Relaxed surfaces of TiC2O6 (Pa-3)

Miller indices refer to the conventional cell with roughly a = 7.5 Å. A slab's termination, or an adsorbate's site, needn't be the most stable one. Unless it was free, the lattice is the bulk crystal's, which may come from another functional.

A (111) slab (24 C, 72 O and 12 Ti atoms), relaxed in r2SCAN:
108
Lattice="10.6385 0 0 5.3192 9.2132 0 0 0 28.3688" pbc="T T F"
O 2.548 0.853 7.936
O 8.626 1.78 7.936
O 4.784 6.58 7.936
C 7.671 1.354 8.535
C 2.656 1.893 8.535
C 5.63 5.967 8.535
O 6.562 2.007 8.767
O 3.777 2.527 8.767
O 5.619 4.679 8.767
O 7.643 0.094 9.038
O 1.579 2.547 9.038
O 6.736 6.573 9.038
O 10.97 4.906 9.434
C 10.638 6.142 9.444
O 9.402 6.474 9.434
O 11.544 7.047 9.434
Ti 5.319 3.071 9.677
Ti 10.71 3.024 9.934
Ti 7.903 7.639 9.934
Ti 13.303 7.763 9.934
C 0 0 10.18
O 10.148 1.18 10.198
O 15.181 8.199 10.198
O 6.586 9.048 10.198
O 8.865 3.445 10.351
O 13.861 5.955 10.351
O 9.19 9.026 10.351
O 5.096 1.545 11.026
O 6.752 3.641 11.026
O 4.109 4.027 11.026
C 4.59 0.417 11.226
C 7.982 3.767 11.226
C 3.385 5.029 11.226
O 11.387 3.189 11.663
O 7.707 6.971 11.663
O 12.822 8.266 11.663
O 8.413 4.239 12.354
O 13.399 5.166 12.354
O 10.103 9.021 12.354
C 11.373 2.642 12.836
C 7.24 7.256 12.836
C 13.303 8.528 12.836
O 10.749 1.546 13.01
O 6.603 8.345 13.01
O 14.563 8.535 13.01
O 11.979 3.2 13.788
O 7.42 6.453 13.788
O 12.516 8.774 13.788
O 5.743 1.869 13.918
C 5.319 3.071 13.91
O 4.067 3.305 13.918
O 6.148 4.039 13.918
Ti 0 0 14.184
Ti 5.319 0 14.184
Ti 2.66 4.607 14.184
Ti 7.979 4.607 14.184
O 9.81 5.174 14.451
O 11.891 5.908 14.451
C 10.638 6.142 14.459
O 10.215 7.344 14.451
O 3.441 0.439 14.581
O 8.537 2.761 14.581
O 3.979 6.013 14.581
O 1.394 0.678 15.359
O 9.354 0.869 15.359
O 5.209 7.667 15.359
C 2.655 0.685 15.532
C 8.718 1.957 15.532
C 4.585 6.572 15.532
O 5.854 0.192 16.014
O 2.559 4.047 16.014
O 7.545 4.974 16.014
O 3.136 0.947 16.706
O 8.251 2.242 16.706
O 4.571 6.024 16.706
C 12.572 4.184 17.143
C 7.976 5.446 17.143
C 11.367 8.796 17.143
O 11.848 5.186 17.343
O 9.206 5.572 17.343
O 10.861 7.668 17.343
O 6.768 0.187 18.018
O 2.097 3.258 18.018
O 7.093 5.768 18.018
C 0 0 18.188
O 9.371 0.166 18.17
O 0.777 1.014 18.17
O 5.809 8.033 18.17
Ti 2.655 1.451 18.435
Ti 8.055 1.574 18.435
Ti 5.248 6.189 18.435
Ti 10.638 6.142 18.692
O 4.414 2.166 18.935
O 6.555 2.74 18.935
C 5.319 3.071 18.925
O 4.988 4.307 18.935
O 9.222 2.641 19.331
O 14.379 6.666 19.331
O 8.314 9.119 19.331
O 10.339 4.534 19.602
O 12.181 6.686 19.602
O 9.396 7.206 19.602
C 10.328 3.247 19.834
C 13.302 7.321 19.834
C 8.286 7.859 19.834
O 11.173 2.633 20.433
O 7.332 7.433 20.433
O 13.41 8.36 20.433
